Relaxed structures from a DFT study of TiCl4 adsorbed on Si-terminated C54-TiSi2(111) precovered with 5.9 Cl per nm²

They can include metastable forms and reference structures, such as a clean host or a free molecule. Learned potentials proposed many of the starting structures, and made any amorphous part.

A slab (Cl8Si48Ti24), relaxed in rev-vdW-DF2 with the first 30 atoms held:
80
Lattice="11.8869 0 0 -3.2621 11.4608 0 0 0 22.5" pbc="T T F"
Si 0.07 2.651 6
Si 6.014 2.651 6
Si 2.945 6.471 6
Si 8.889 6.471 6
Si -0.123 10.292 6
Si 5.82 10.292 6
Si 3.042 1.896 6.934
Si 8.986 1.896 6.934
Si -0.026 5.716 6.934
Si 5.917 5.716 6.934
Si 2.849 9.536 6.934
Si 8.792 9.536 6.934
Ti 5.072 0.384 7.256
Ti 11.016 0.384 7.256
Ti 2.004 4.204 7.256
Ti 7.947 4.204 7.256
Ti -1.065 8.024 7.256
Ti 4.879 8.024 7.256
Ti -0.968 3.448 8.19
Ti 4.975 3.448 8.19
Ti 1.907 7.269 8.19
Ti 7.85 7.269 8.19
Ti -1.162 11.089 8.19
Ti 4.782 11.089 8.19
Si 1.062 1.936 8.512
Si 7.005 1.936 8.512
Si 3.937 5.757 8.512
Si 9.88 5.757 8.512
Si 0.868 9.577 8.512
Si 6.812 9.577 8.512
Si 3.978 1.217 9.443
Si 9.888 1.198 9.436
Si 6.851 5.028 9.415
Si 3.784 8.854 9.449
Si 0.936 5.027 9.465
Si -2.165 8.831 9.467
Si 2.928 3.472 9.747
Si 8.837 3.458 9.733
Si -0.147 7.259 9.732
Si 5.788 7.278 9.732
Si 2.72 11.111 9.704
Si 8.645 11.089 9.728
Si -0.062 2.685 10.484
Si 5.903 2.669 10.513
Si 8.749 6.522 10.508
Si -0.25 10.347 10.502
Si 5.718 10.315 10.572
Si 2.865 6.528 10.668
Ti 7.943 1.149 11.118
Ti 1.972 1.17 11.1
Ti -1.1 4.974 11.103
Ti 4.911 4.988 11.102
Ti 1.754 8.838 11.055
Ti 7.743 8.803 11.168
Ti 4.968 0.431 11.934
Ti 10.904 0.341 11.966
Ti 7.87 4.238 11.989
Ti 1.897 4.251 11.979
Ti 4.725 8.042 11.951
Ti -1.094 8.053 11.973
Si 0.879 6.516 12.144
Si 3.693 10.373 12.099
Si 3.805 2.692 12.198
Si 6.755 6.56 12.247
Si -2.227 10.336 12.332
Si 9.815 2.665 12.357
Si 0.26 2.463 12.825
Si 6.103 2.648 12.865
Si 9.059 6.375 12.852
Si 0.145 10.094 12.854
Si 5.843 10.324 13.139
Si 3.584 5.617 13.331
Cl 3.499 7.699 14.087
Cl 8.914 3.377 14.324
Cl -3.089 11.031 14.306
Cl 1.092 3.506 14.534
Cl -1.733 7.337 14.489
Cl 1.104 11.213 14.477
Cl 4.441 4.853 15.102
Cl 5.588 10.339 15.239

A slab (Cl8Si48Ti24), relaxed in rev-vdW-DF2 with the first 30 atoms held:
80
Lattice="11.8869 0 0 -3.2621 11.4608 0 0 0 22.5" pbc="T T F"
Si 0.07 2.651 6
Si 6.014 2.651 6
Si 2.945 6.471 6
Si 8.889 6.471 6
Si -0.123 10.292 6
Si 5.82 10.292 6
Si 3.042 1.896 6.934
Si 8.986 1.896 6.934
Si -0.026 5.716 6.934
Si 5.917 5.716 6.934
Si 2.849 9.536 6.934
Si 8.792 9.536 6.934
Ti 5.072 0.384 7.256
Ti 11.016 0.384 7.256
Ti 2.004 4.204 7.256
Ti 7.947 4.204 7.256
Ti -1.065 8.024 7.256
Ti 4.879 8.024 7.256
Ti -0.968 3.448 8.19
Ti 4.975 3.448 8.19
Ti 1.907 7.269 8.19
Ti 7.85 7.269 8.19
Ti -1.162 11.089 8.19
Ti 4.782 11.089 8.19
Si 1.062 1.936 8.512
Si 7.005 1.936 8.512
Si 3.937 5.757 8.512
Si 9.88 5.757 8.512
Si 0.868 9.577 8.512
Si 6.812 9.577 8.512
Si 3.979 1.218 9.442
Si 9.895 1.195 9.441
Si 6.853 5.031 9.418
Si 0.943 5.026 9.47
Si -2.142 8.842 9.474
Si 3.784 8.852 9.451
Si 8.836 3.455 9.742
Si -0.139 7.258 9.727
Si 5.787 7.28 9.731
Si 2.726 11.106 9.687
Si 8.652 11.09 9.732
Si 2.936 3.474 9.756
Si -0.051 2.686 10.486
Si 5.906 2.676 10.514
Si 8.762 6.534 10.511
Si -0.25 10.338 10.533
Si 5.716 10.309 10.579
Si 2.866 6.539 10.67
Ti 1.988 1.167 11.114
Ti 7.956 1.15 11.122
Ti -1.098 4.973 11.106
Ti 4.916 4.993 11.111
Ti 1.752 8.846 11.07
Ti 7.753 8.81 11.163
Ti 4.915 0.409 11.85
Ti -1.098 8.068 11.941
Ti 10.914 0.335 11.972
Ti 7.861 4.228 12.005
Ti 1.916 4.263 11.988
Ti 4.727 8.053 11.956
Si 3.667 10.392 12.122
Si 3.811 2.683 12.223
Si 0.879 6.529 12.151
Si 6.77 6.563 12.241
Si -2.175 10.342 12.343
Si 9.82 2.666 12.36
Si 0.262 2.475 12.828
Si 6.111 2.555 12.863
Si 9.076 6.367 12.855
Si 0.196 10.114 13.05
Si 5.813 10.373 13.146
Si 3.6 5.627 13.344
Cl 3.506 7.712 14.084
Cl 8.899 3.384 14.325
Cl -3.115 11.029 14.281
Cl 1.095 3.519 14.536
Cl -1.744 7.365 14.466
Cl 4.474 4.876 15.108
Cl 0.528 10.044 15.135
Cl 5.568 10.394 15.244

A slab (Cl8Si48Ti24), relaxed in rev-vdW-DF2 with the first 30 atoms held:
80
Lattice="11.8869 0 0 -3.2621 11.4608 0 0 0 22.5" pbc="T T F"
Si 0.07 2.651 6
Si 6.014 2.651 6
Si 2.945 6.471 6
Si 8.889 6.471 6
Si -0.123 10.292 6
Si 5.82 10.292 6
Si 3.042 1.896 6.934
Si 8.986 1.896 6.934
Si -0.026 5.716 6.934
Si 5.917 5.716 6.934
Si 2.849 9.536 6.934
Si 8.792 9.536 6.934
Ti 5.072 0.384 7.256
Ti 11.016 0.384 7.256
Ti 2.004 4.204 7.256
Ti 7.947 4.204 7.256
Ti -1.065 8.024 7.256
Ti 4.879 8.024 7.256
Ti -0.968 3.448 8.19
Ti 4.975 3.448 8.19
Ti 1.907 7.269 8.19
Ti 7.85 7.269 8.19
Ti -1.162 11.089 8.19
Ti 4.782 11.089 8.19
Si 1.062 1.936 8.512
Si 7.005 1.936 8.512
Si 3.937 5.757 8.512
Si 9.88 5.757 8.512
Si 0.868 9.577 8.512
Si 6.812 9.577 8.512
Si 0.893 5.035 9.433
Si 6.847 5.061 9.435
Si 3.976 1.227 9.458
Si 9.902 1.227 9.454
Si -2.181 8.86 9.462
Si 3.784 8.868 9.455
Si 2.894 3.473 9.735
Si 8.821 3.496 9.74
Si -0.192 7.287 9.714
Si 5.785 7.301 9.707
Si 2.705 11.117 9.719
Si 8.635 11.117 9.726
Si -0.023 2.669 10.466
Si 5.905 2.669 10.464
Si 2.831 6.519 10.485
Si -0.219 10.337 10.462
Si 5.718 10.337 10.55
Si 8.809 6.507 10.608
Ti 2.006 1.15 11.13
Ti 7.941 1.155 11.127
Ti -1.028 4.957 11.118
Ti 4.849 4.953 11.124
Ti 1.801 8.806 11.109
Ti 7.718 8.808 11.157
Ti 4.98 0.43 11.945
Ti 1.922 4.264 11.95
Ti 4.778 8.115 11.913
Ti 10.879 0.393 11.95
Ti 7.901 4.346 12.001
Ti -1.21 7.98 11.972
Si 6.691 6.523 12.107
Si 0.808 6.524 12.339
Si 3.677 10.356 12.317
Si 3.754 2.644 12.444
Si 9.707 2.66 12.361
Si -2.348 10.292 12.365
Si 0.139 2.672 12.775
Si 6.084 2.737 12.77
Si 3.157 6.35 12.818
Si -0.015 10.224 12.773
Si 5.976 10.219 13.113
Si 8.727 6.838 13.207
Cl 2.729 11.174 14.24
Cl 8.933 3.638 14.255
Cl -0.134 7.211 14.282
Cl -3.03 11.215 14.268
Cl 2.904 3.386 14.366
Cl 4.186 7.366 14.441
Cl 5.931 10.107 15.221
Cl 8.374 7.113 15.26

A slab (Cl8Si48Ti24), relaxed in rev-vdW-DF2 with the first 30 atoms held:
80
Lattice="11.8869 0 0 -3.2621 11.4608 0 0 0 22.5" pbc="T T F"
Si 0.07 2.651 6
Si 6.014 2.651 6
Si 2.945 6.471 6
Si 8.889 6.471 6
Si -0.123 10.292 6
Si 5.82 10.292 6
Si 3.042 1.896 6.934
Si 8.986 1.896 6.934
Si -0.026 5.716 6.934
Si 5.917 5.716 6.934
Si 2.849 9.536 6.934
Si 8.792 9.536 6.934
Ti 5.072 0.384 7.256
Ti 11.016 0.384 7.256
Ti 2.004 4.204 7.256
Ti 7.947 4.204 7.256
Ti -1.065 8.024 7.256
Ti 4.879 8.024 7.256
Ti -0.968 3.448 8.19
Ti 4.975 3.448 8.19
Ti 1.907 7.269 8.19
Ti 7.85 7.269 8.19
Ti -1.162 11.089 8.19
Ti 4.782 11.089 8.19
Si 1.062 1.936 8.512
Si 7.005 1.936 8.512
Si 3.937 5.757 8.512
Si 9.88 5.757 8.512
Si 0.868 9.577 8.512
Si 6.812 9.577 8.512
Si 3.959 1.219 9.434
Si 9.917 1.238 9.435
Si 6.845 5.029 9.444
Si 0.887 5.052 9.428
Si -2.163 8.864 9.461
Si 3.769 8.851 9.459
Si 2.875 3.482 9.72
Si 8.858 3.477 9.714
Si -0.156 7.298 9.708
Si 5.76 7.284 9.716
Si 2.7 11.108 9.735
Si 8.628 11.133 9.735
Si 5.903 2.683 10.482
Si 8.773 6.524 10.501
Si -0.21 10.328 10.476
Si 5.707 10.321 10.457
Si 0.004 2.684 10.61
Si 2.855 6.484 10.604
Ti 2.042 1.147 11.13
Ti 7.928 1.136 11.124
Ti -1.105 4.975 11.11
Ti 4.913 4.974 11.129
Ti 1.786 8.782 11.118
Ti 7.736 8.806 11.113
Ti 7.875 4.283 11.947
Ti -1.155 8.084 11.927
Ti 5.001 0.444 11.97
Ti 10.955 0.502 11.993
Ti 1.884 4.212 11.98
Ti 4.74 7.984 11.966
Si 9.789 2.688 12.105
Si 0.78 6.488 12.119
Si 3.878 2.718 12.316
Si 6.763 6.548 12.329
Si -2.358 10.319 12.321
Si 3.572 10.262 12.416
Si 6.22 2.563 12.82
Si -0.022 10.292 12.803
Si 5.907 10.289 12.764
Si 9.12 6.339 12.857
Si -0.066 3.046 13.201
Si 2.828 6.765 13.204
Cl 2.981 3.542 14.24
Cl -3.128 11.271 14.236
Cl 5.857 7.261 14.28
Cl 2.726 11.012 14.346
Cl 7.336 3.549 14.455
Cl -1.69 7.367 14.471
Cl -0.422 3.321 15.26
Cl 2.499 7.011 15.269

A slab (Cl12Si48Ti25), relaxed in rev-vdW-DF2 with the first 30 atoms held:
85
Lattice="11.8869 0 0 -3.2621 11.4608 0 0 0 27.5" pbc="T T F"
Si 0.07 2.651 6
Si 6.014 2.651 6
Si 2.945 6.471 6
Si 8.889 6.471 6
Si -0.123 10.292 6
Si 5.82 10.292 6
Si 3.042 1.896 6.934
Si 8.986 1.896 6.934
Si -0.026 5.716 6.934
Si 5.917 5.716 6.934
Si 2.849 9.536 6.934
Si 8.792 9.536 6.934
Ti 5.072 0.384 7.256
Ti 11.016 0.384 7.256
Ti 2.004 4.204 7.256
Ti 7.947 4.204 7.256
Ti -1.065 8.024 7.256
Ti 4.879 8.024 7.256
Ti -0.968 3.448 8.19
Ti 4.975 3.448 8.19
Ti 1.907 7.269 8.19
Ti 7.85 7.269 8.19
Ti -1.162 11.089 8.19
Ti 4.782 11.089 8.19
Si 1.062 1.936 8.512
Si 7.005 1.936 8.512
Si 3.937 5.757 8.512
Si 9.88 5.757 8.512
Si 0.868 9.577 8.512
Si 6.812 9.577 8.512
Si 3.969 1.2 9.425
Si 0.955 5.045 9.446
Si 6.901 4.989 9.435
Si -2.14 8.834 9.444
Si 3.784 8.818 9.447
Si 9.942 1.194 9.461
Si 2.896 3.457 9.699
Si 8.888 3.456 9.717
Si 5.749 7.229 9.665
Si -0.125 7.276 9.741
Si 2.737 11.107 9.734
Si 8.67 11.084 9.702
Si 5.637 10.33 10.451
Si 5.931 2.649 10.552
Si -0.022 2.723 10.563
Si 8.809 6.483 10.739
Si -0.215 10.342 10.674
Si 2.867 6.501 10.858
Ti 1.958 1.191 11.043
Ti 4.891 4.913 10.977
Ti 7.687 8.799 11.002
Ti -1.048 4.996 11.08
Ti 1.833 8.875 11.096
Ti 7.94 1.189 11.201
Ti 4.923 0.367 11.914
Ti 10.982 0.405 11.933
Ti 7.809 4.055 11.949
Ti -1.261 8.024 11.89
Ti 4.855 8.035 11.899
Ti 1.928 4.192 12.018
Si 3.989 2.701 12.059
Si 6.738 6.4 12.07
Si -2.194 10.344 12.087
Si 10.037 2.729 12.182
Si 0.783 6.536 12.339
Si 3.693 10.351 12.647
Si 6.08 10.095 12.75
Si 0.47 2.31 13.112
Si 6.188 2.431 13.116
Si 2.721 7.888 13.244
Si 0.472 9.195 13.297
Si 10.116 5.471 13.419
Cl 9.404 7.478 14.046
Cl 0.471 11.329 14.025
Cl 5.856 6.94 14.057
Cl 2.792 4.38 14.383
Cl 8.412 4.476 14.392
Cl 7.074 11.111 14.401
Cl 3.516 10.221 14.84
Ti 1.681 6.321 14.939
Cl 0.742 1.864 15.165
Cl 6.087 2.279 15.219
Cl -0.433 5.228 15.292
Cl 0.459 8.479 15.452
Cl 3.032 6.784 16.635

A slab (Cl12Si48Ti25), relaxed in rev-vdW-DF2 with the first 30 atoms held:
85
Lattice="11.8869 0 0 -3.2621 11.4608 0 0 0 27.5" pbc="T T F"
Si 0.07 2.651 6
Si 6.014 2.651 6
Si 2.945 6.471 6
Si 8.889 6.471 6
Si -0.123 10.292 6
Si 5.82 10.292 6
Si 3.042 1.896 6.934
Si 8.986 1.896 6.934
Si -0.026 5.716 6.934
Si 5.917 5.716 6.934
Si 2.849 9.536 6.934
Si 8.792 9.536 6.934
Ti 5.072 0.384 7.256
Ti 11.016 0.384 7.256
Ti 2.004 4.204 7.256
Ti 7.947 4.204 7.256
Ti -1.065 8.024 7.256
Ti 4.879 8.024 7.256
Ti -0.968 3.448 8.19
Ti 4.975 3.448 8.19
Ti 1.907 7.269 8.19
Ti 7.85 7.269 8.19
Ti -1.162 11.089 8.19
Ti 4.782 11.089 8.19
Si 1.062 1.936 8.512
Si 7.005 1.936 8.512
Si 3.937 5.757 8.512
Si 9.88 5.757 8.512
Si 0.868 9.577 8.512
Si 6.812 9.577 8.512
Si 3.966 1.228 9.428
Si 9.947 1.221 9.445
Si 0.897 5.047 9.432
Si 6.836 5.006 9.431
Si -2.146 8.851 9.447
Si 3.803 8.864 9.443
Si 2.903 3.49 9.714
Si 8.833 3.458 9.704
Si -0.146 7.301 9.747
Si 5.766 7.258 9.699
Si 2.704 11.121 9.739
Si 8.652 11.106 9.667
Si -0.007 2.733 10.495
Si 2.771 6.456 10.513
Si 8.8 6.532 10.506
Si 5.736 10.339 10.544
Si 5.961 2.645 10.648
Si -0.156 10.372 10.633
Ti 8.009 1.131 11.091
Ti 1.988 1.195 11.076
Ti -1.064 4.989 11.135
Ti 4.861 4.97 11.062
Ti 1.864 8.825 11.127
Ti 7.699 8.805 11.084
Ti 10.936 0.342 11.93
Ti -1.244 8.043 11.935
Ti 4.906 8.083 11.932
Ti 4.96 0.363 12.035
Ti 7.828 4.117 11.954
Ti 1.875 4.215 12.016
Si -2.209 10.329 11.966
Si 3.911 2.722 12.06
Si 9.846 2.657 12.275
Si 6.732 6.405 12.296
Si 3.796 10.318 12.251
Si 0.699 6.529 12.369
Si 9.104 6.148 12.829
Si 3.061 6.628 12.817
Si 0.256 2.441 12.896
Si 6.127 10.155 13.096
Si 5.848 3.176 13.244
Si 0.406 9.464 13.201
Cl 3.245 0.094 13.922
Cl 6.442 0.051 14.09
Cl 8.881 3.153 14.232
Cl 5.838 7.04 14.223
Cl 9.474 7.738 14.281
Cl -0.089 0.909 14.455
Cl 2.297 3.929 14.585
Ti 1.572 6.091 14.91
Cl 1.102 8.761 15.141
Cl 6.167 10.154 15.203
Cl 5.593 3.356 15.315
Cl -0.422 5.569 15.733
Cl 3.127 6.591 16.414

A slab (Cl12Si48Ti25), relaxed in rev-vdW-DF2 with the first 30 atoms held:
85
Lattice="11.8869 0 0 -3.2621 11.4608 0 0 0 27.5" pbc="T T F"
Si 0.07 2.651 6
Si 6.014 2.651 6
Si 2.945 6.471 6
Si 8.889 6.471 6
Si -0.123 10.292 6
Si 5.82 10.292 6
Si 3.042 1.896 6.934
Si 8.986 1.896 6.934
Si -0.026 5.716 6.934
Si 5.917 5.716 6.934
Si 2.849 9.536 6.934
Si 8.792 9.536 6.934
Ti 5.072 0.384 7.256
Ti 11.016 0.384 7.256
Ti 2.004 4.204 7.256
Ti 7.947 4.204 7.256
Ti -1.065 8.024 7.256
Ti 4.879 8.024 7.256
Ti -0.968 3.448 8.19
Ti 4.975 3.448 8.19
Ti 1.907 7.269 8.19
Ti 7.85 7.269 8.19
Ti -1.162 11.089 8.19
Ti 4.782 11.089 8.19
Si 1.062 1.936 8.512
Si 7.005 1.936 8.512
Si 3.937 5.757 8.512
Si 9.88 5.757 8.512
Si 0.868 9.577 8.512
Si 6.812 9.577 8.512
Si 4.004 1.222 9.437
Si 9.968 1.176 9.424
Si 0.924 5.028 9.438
Si 6.862 5.017 9.424
Si -2.133 8.864 9.438
Si 3.734 8.854 9.45
Si 2.92 3.442 9.707
Si 8.811 3.413 9.662
Si -0.143 7.293 9.705
Si 5.75 7.316 9.711
Si 2.704 11.131 9.714
Si 8.69 11.111 9.697
Si 8.79 6.565 10.48
Si -0.187 10.337 10.579
Si 5.758 10.298 10.55
Si -0.009 2.643 10.72
Si 2.826 6.488 10.65
Si 5.962 2.683 10.818
Ti 7.981 1.103 10.979
Ti -1.141 4.956 10.995
Ti 4.896 5.041 11.02
Ti 2.028 1.162 11.102
Ti 7.783 8.855 11.121
Ti 1.829 8.804 11.275
Ti 10.89 0.248 11.938
Ti 1.785 4.187 11.85
Ti 7.941 4.207 11.911
Ti -1.16 8.038 11.929
Ti 4.996 0.408 12.046
Ti 4.751 7.983 12.035
Si 3.788 10.407 12.022
Si 9.831 2.576 12.071
Si 0.796 6.48 12.056
Si 6.836 6.519 12.245
Si -2.089 10.353 12.156
Si 3.819 2.702 12.296
Si 9.197 6.194 12.8
Si 0.164 10.018 13.136
Si 5.826 3.954 13.152
Si 5.854 10.354 13.165
Si 3.615 4.971 13.306
Si 1.276 1.67 13.431
Cl 2.843 8.014 13.55
Cl 0.506 3.671 14.004
Cl 8.919 3.048 14.058
Cl 6.004 7.254 14.222
Cl 5.742 0.56 14.437
Cl 11.514 0.631 14.413
Cl -1.821 7.297 14.446
Ti 4.739 2.595 14.912
Cl 0.229 9.698 15.227
Cl 2.598 1.597 15.331
Cl 5.572 10.447 15.26
Cl 3.538 4.906 15.496
Cl 6.16 3.107 16.54

A slab (Cl12Si48Ti25), relaxed in rev-vdW-DF2 with the first 30 atoms held:
85
Lattice="11.8869 0 0 -3.2621 11.4608 0 0 0 27.5" pbc="T T F"
Si 0.07 2.651 6
Si 6.014 2.651 6
Si 2.945 6.471 6
Si 8.889 6.471 6
Si -0.123 10.292 6
Si 5.82 10.292 6
Si 3.042 1.896 6.934
Si 8.986 1.896 6.934
Si -0.026 5.716 6.934
Si 5.917 5.716 6.934
Si 2.849 9.536 6.934
Si 8.792 9.536 6.934
Ti 5.072 0.384 7.256
Ti 11.016 0.384 7.256
Ti 2.004 4.204 7.256
Ti 7.947 4.204 7.256
Ti -1.065 8.024 7.256
Ti 4.879 8.024 7.256
Ti -0.968 3.448 8.19
Ti 4.975 3.448 8.19
Ti 1.907 7.269 8.19
Ti 7.85 7.269 8.19
Ti -1.162 11.089 8.19
Ti 4.782 11.089 8.19
Si 1.062 1.936 8.512
Si 7.005 1.936 8.512
Si 3.937 5.757 8.512
Si 9.88 5.757 8.512
Si 0.868 9.577 8.512
Si 6.812 9.577 8.512
Si 0.923 5.061 9.43
Si 3.975 1.225 9.456
Si 9.93 1.2 9.451
Si 6.892 5.024 9.46
Si 3.752 8.842 9.454
Si -2.171 8.863 9.451
Si 8.88 3.446 9.708
Si 2.877 3.472 9.738
Si -0.161 7.289 9.706
Si 5.753 7.28 9.712
Si 2.712 11.109 9.741
Si 8.668 11.12 9.711
Si 5.918 2.64 10.494
Si -0.055 2.693 10.505
Si 5.714 10.31 10.495
Si 2.847 6.509 10.619
Si 8.779 6.497 10.593
Si -0.224 10.366 10.556
Ti 7.962 1.144 11.125
Ti 1.992 1.201 11.1
Ti 4.877 4.928 11.073
Ti -1.055 5.001 11.081
Ti 1.79 8.82 11.167
Ti 7.773 8.811 11.193
Ti 7.863 4.233 11.859
Ti -1.276 8.047 11.88
Ti 4.953 0.355 11.99
Ti 10.94 0.426 11.955
Ti 1.938 4.334 12.008
Ti 4.755 7.97 11.978
Si -2.14 10.472 12.124
Si 6.734 6.422 12.196
Si 0.74 6.565 12.153
Si 9.762 2.705 12.263
Si 3.809 2.668 12.355
Si 3.694 10.323 12.372
Si 6.142 2.67 12.824
Si 6.03 10.122 12.843
Si 0.196 2.676 12.85
Si 0.037 10.105 13.114
Si 2.776 6.873 13.219
Si 9.395 5.667 13.262
Cl 8.888 7.956 13.617
Cl 5.796 6.994 14.185
Cl 3.032 3.655 14.25
Cl 2.872 11.199 14.301
Cl 7.14 11.136 14.482
Cl 10.289 5.494 15.147
Cl -0.11 9.772 15.191
Cl 2.505 7.106 15.289
Cl 8.404 2.428 15.789
Cl 0.111 2.362 16.169
Ti 10.063 2.265 17.207
Cl 9.91 0.364 18.259
Cl 9.943 3.89 18.65

A slab (Cl12Si48Ti25), relaxed in rev-vdW-DF2 with the first 30 atoms held:
85
Lattice="11.8869 0 0 -3.2621 11.4608 0 0 0 27.5" pbc="T T F"
Si 0.07 2.651 6
Si 6.014 2.651 6
Si 2.945 6.471 6
Si 8.889 6.471 6
Si -0.123 10.292 6
Si 5.82 10.292 6
Si 3.042 1.896 6.934
Si 8.986 1.896 6.934
Si -0.026 5.716 6.934
Si 5.917 5.716 6.934
Si 2.849 9.536 6.934
Si 8.792 9.536 6.934
Ti 5.072 0.384 7.256
Ti 11.016 0.384 7.256
Ti 2.004 4.204 7.256
Ti 7.947 4.204 7.256
Ti -1.065 8.024 7.256
Ti 4.879 8.024 7.256
Ti -0.968 3.448 8.19
Ti 4.975 3.448 8.19
Ti 1.907 7.269 8.19
Ti 7.85 7.269 8.19
Ti -1.162 11.089 8.19
Ti 4.782 11.089 8.19
Si 1.062 1.936 8.512
Si 7.005 1.936 8.512
Si 3.937 5.757 8.512
Si 9.88 5.757 8.512
Si 0.868 9.577 8.512
Si 6.812 9.577 8.512
Si 3.975 1.219 9.444
Si 9.889 1.196 9.437
Si 6.848 5.028 9.416
Si 3.782 8.856 9.45
Si 0.936 5.027 9.463
Si -2.164 8.829 9.46
Si 8.835 3.455 9.732
Si -0.148 7.259 9.725
Si 5.786 7.28 9.736
Si 2.715 11.114 9.699
Si 8.644 11.089 9.728
Si 2.93 3.474 9.751
Si -0.054 2.69 10.491
Si 5.899 2.669 10.511
Si 8.749 6.513 10.502
Si -0.259 10.343 10.497
Si 5.73 10.303 10.586
Si 2.872 6.533 10.672
Ti 1.744 8.835 11.05
Ti 7.941 1.147 11.115
Ti 1.972 1.167 11.111
Ti -1.099 4.978 11.095
Ti 4.912 4.99 11.111
Ti 7.759 8.79 11.159
Ti 4.958 0.445 11.928
Ti 10.895 0.335 11.966
Ti 1.884 4.249 11.978
Ti 7.876 4.241 11.99
Ti -1.087 8.054 11.965
Ti 4.732 8.059 11.961
Si 0.887 6.517 12.135
Si 3.656 10.365 12.068
Si 3.797 2.701 12.205
Si 6.756 6.564 12.245
Si 9.819 2.664 12.347
Si -2.238 10.329 12.341
Si 0.267 2.434 12.832
Si 9.062 6.39 12.845
Si 0.128 10.118 12.85
Si 6.096 2.659 12.864
Si 5.739 10.48 13.167
Si 3.572 5.615 13.332
Cl 3.511 7.701 14.1
Cl 8.919 3.382 14.312
Cl 8.708 10.951 14.31
Cl 1.063 3.522 14.528
Cl -1.631 7.307 14.461
Cl 1.121 11.215 14.472
Cl 4.365 4.814 15.117
Cl 5.348 10.744 15.233
Cl 6.783 7.435 15.667
Ti 7.903 7.361 17.54
Cl 9.089 5.529 17.58
Cl 9.197 9.111 17.671
Cl 6.493 7.359 19.201

A slab (Cl8Si48Ti24), relaxed in rev-vdW-DF2 with the first 30 atoms held:
80
Lattice="11.8869 0 0 -3.2621 11.4608 0 0 0 27.5" pbc="T T F"
Si 0.07 2.651 6
Si 6.014 2.651 6
Si 2.945 6.471 6
Si 8.889 6.471 6
Si -0.123 10.292 6
Si 5.82 10.292 6
Si 3.042 1.896 6.934
Si 8.986 1.896 6.934
Si -0.026 5.716 6.934
Si 5.917 5.716 6.934
Si 2.849 9.536 6.934
Si 8.792 9.536 6.934
Ti 5.072 0.384 7.256
Ti 11.016 0.384 7.256
Ti 2.004 4.204 7.256
Ti 7.947 4.204 7.256
Ti -1.065 8.024 7.256
Ti 4.879 8.024 7.256
Ti -0.968 3.448 8.19
Ti 4.975 3.448 8.19
Ti 1.907 7.269 8.19
Ti 7.85 7.269 8.19
Ti -1.162 11.089 8.19
Ti 4.782 11.089 8.19
Si 1.062 1.936 8.512
Si 7.005 1.936 8.512
Si 3.937 5.757 8.512
Si 9.88 5.757 8.512
Si 0.868 9.577 8.512
Si 6.812 9.577 8.512
Si 4.025 1.222 9.436
Si 9.969 1.192 9.435
Si 6.868 5.008 9.411
Si -2.148 8.858 9.429
Si 0.939 5.033 9.455
Si 3.739 8.842 9.454
Si 8.819 3.425 9.691
Si -0.155 7.291 9.703
Si 5.749 7.307 9.717
Si 2.741 11.114 9.697
Si 8.67 11.101 9.697
Si 2.946 3.446 9.752
Si 8.782 6.554 10.476
Si -0.215 10.32 10.535
Si 5.715 10.283 10.584
Si 0.018 2.71 10.654
Si 2.849 6.487 10.698
Si 5.974 2.684 10.802
Ti 7.995 1.118 11.01
Ti -1.154 4.969 11.008
Ti 4.912 5.017 10.968
Ti 2.052 1.156 11.123
Ti 7.777 8.821 11.105
Ti 1.815 8.834 11.294
Ti 4.962 0.44 11.843
Ti 1.816 4.207 11.913
Ti -1.158 8.073 11.949
Ti 10.854 0.233 11.967
Ti 7.899 4.177 11.975
Si 0.766 6.489 12.024
Ti 4.723 8.01 12.043
Si 9.878 2.591 12.134
Si -2.155 10.35 12.126
Si 3.729 10.47 12.114
Si 3.801 2.694 12.311
Si 6.774 6.49 12.259
Si 9.151 6.248 12.799
Si 0.11 10.204 13.046
Si 0.744 1.743 13.111
Si 5.783 10.435 13.228
Si 5.756 3.736 13.256
Si 3.744 4.928 13.334
Cl 2.806 8.065 13.553
Cl 9.018 3.094 14.129
Cl 0.552 3.632 14.131
Cl 5.95 7.301 14.221
Cl -1.76 7.405 14.426
Cl 11.666 0.48 14.57
Cl 0.294 10.391 15.142
Cl 5.465 10.539 15.312
